Relaxed surfaces of YAg8 (I4/mmm)

Miller indices refer to the conventional cell with roughly a = 8.9 Å, c = 4.2 Å. A slab's termination, or an adsorbate's site, needn't be the most stable one. Unless it was free, the lattice is the bulk crystal's, which may come from another functional.

A (110) slab (16 Ag and 2 Y atoms), relaxed in r2SCAN:
18
Lattice="4.3087 0 0 2.1543 6.2303 0 0 0 25.8253" pbc="T T F"
Ag 0 0 7.643
Ag 2.154 2.115 7.717
Ag 4.309 4.115 7.717
Y 2.154 0 9.77
Ag 4.309 2.141 9.796
Ag 2.154 4.089 9.796
Ag 0 0 11.925
Ag 2.154 2.104 11.905
Ag 4.309 4.126 11.905
Ag 2.154 0 13.901
Ag 4.309 2.104 13.92
Ag 2.154 4.126 13.92
Ag 2.154 2.141 16.029
Ag 4.309 4.089 16.029
Y 0 0 16.055
Ag 4.309 2.115 18.108
Ag 2.154 4.115 18.108
Ag 2.154 0 18.183

A (301) slab (40 Ag and 5 Y atoms), relaxed in r2SCAN:
45
Lattice="8.977 0 0 4.653 7.677 0 0 0 25.0899" pbc="T T F"
Ag 4.571 0.799 7.637
Ag 1.54 0.868 7.601
Y 6.09 3.43 7.59
Ag 3.052 3.495 7.637
Ag 7.573 0.836 7.8
Ag 9.159 3.466 7.827
Ag 4.64 6.043 7.8
Ag 7.712 6.036 7.827
Ag 10.664 6.006 7.766
Y 3.065 1.727 10.019
Ag 9.009 1.748 10.097
Ag 6.165 6.798 10.097
Ag 12.105 6.818 10.135
Ag 6.1 1.741 10.176
Ag 4.651 4.314 10.176
Ag 7.601 4.281 10.161
Ag 10.587 4.334 10.183
Ag 9.194 6.808 10.183
Y 0 0 12.545
Ag 5.942 0.027 12.534
Ag 7.516 2.594 12.545
Ag 3.103 5.068 12.534
Ag 6.114 5.083 12.545
Ag 9.069 5.108 12.535
Ag 4.561 2.569 12.555
Ag 10.527 2.609 12.556
Ag 7.688 7.65 12.556
Ag 4.436 0.869 14.907
Ag 3.043 3.343 14.907
Ag 6.029 3.396 14.929
Ag 8.979 3.363 14.914
Ag 7.531 5.936 14.914
Ag 1.526 0.859 14.955
Ag 7.465 0.879 14.993
Ag 4.621 5.929 14.993
Y 10.565 5.95 15.071
Ag 5.918 1.641 17.263
Ag 8.99 1.634 17.289
Ag 2.966 1.671 17.324
Ag 4.471 4.211 17.263
Ag 6.057 6.841 17.289
Y 7.54 4.247 17.5
Ag 10.578 4.182 17.453
Ag 12.09 6.809 17.489
Ag 9.059 6.878 17.453

A (411) slab (48 Ag and 6 Y atoms), relaxed in r2SCAN:
54
Lattice="8.977 0 0 1.2219 9.7316 0 0 0 26.2572" pbc="T T F"
Ag 5.991 5.108 7.751
Ag 8.961 5.49 7.776
Ag 3.061 5.326 7.88
Y 1.438 2.858 8.222
Ag 7.409 2.742 8.434
Ag 4.494 2.765 8.466
Ag 5.991 0.364 9.072
Ag 8.972 0.424 9.122
Ag 3.045 0.361 9.151
Ag 5.784 7.61 9.327
Ag 2.706 7.722 9.428
Ag 8.767 7.762 9.573
Ag 4.44 5.068 10.245
Ag 1.502 5.231 10.277
Y 7.455 5.174 10.276
Ag 2.937 2.686 10.922
Ag 5.959 2.646 10.986
Ag 9.026 2.702 10.978
Ag 4.567 0.244 11.572
Ag 7.509 0.224 11.579
Ag 1.491 0.256 11.583
Y 4.283 7.462 11.993
Ag 1.24 7.452 12.125
Ag 7.332 7.5 12.19
Ag 2.86 4.932 12.777
Ag 5.844 4.938 12.841
Ag 8.926 4.968 12.86
Ag 4.375 2.467 13.398
Ag 7.457 2.496 13.416
Ag 1.464 2.502 13.48
Ag 4.306 9.714 14.133
Ag 7.191 9.666 14.068
Y 1.263 9.704 14.265
Ag 2.833 7.179 14.674
Ag 5.792 7.21 14.678
Ag 8.733 7.19 14.685
Ag 1.386 4.748 15.335
Ag 4.275 4.732 15.279
Ag 7.342 4.788 15.272
Ag 2.822 2.204 15.98
Y 5.846 2.26 15.982
Ag 8.861 2.366 16.012
Ag 5.756 9.404 16.684
Ag 2.84 9.444 16.829
Ag 8.739 9.556 16.93
Ag 4.329 7.011 17.135
Ag 1.279 7.074 17.106
Ag 7.31 7.07 17.185
Ag 5.892 4.693 17.824
Ag 8.807 4.67 17.791
Y 2.886 4.577 18.035
Ag 1.263 2.108 18.377
Ag 4.34 1.944 18.481
Ag 7.31 2.327 18.506

A (100) slab (24 Ag and 3 Y atoms), relaxed in r2SCAN:
27
Lattice="4.3087 0 0 0 8.8109 0 0 0 27.148" pbc="T T F"
Ag 0 2.82 7.748
Ag 0 5.99 7.748
Ag 0 0 7.844
Y 2.154 4.405 9.041
Ag 2.154 1.411 9.119
Ag 2.154 7.4 9.119
Ag 0 0 10.62
Ag 0 2.905 10.712
Ag 0 5.906 10.712
Ag 2.154 1.514 12.039
Ag 2.154 7.297 12.039
Ag 2.154 4.405 12.118
Y 0 0 13.574
Ag 0 2.984 13.574
Ag 0 5.827 13.574
Ag 2.154 4.405 15.03
Ag 2.154 1.514 15.109
Ag 2.154 7.297 15.109
Ag 0 2.905 16.436
Ag 0 5.906 16.436
Ag 0 0 16.528
Ag 2.154 1.411 18.029
Ag 2.154 7.4 18.029
Y 2.154 4.405 18.107
Ag 0 0 19.304
Ag 0 2.82 19.4
Ag 0 5.99 19.4
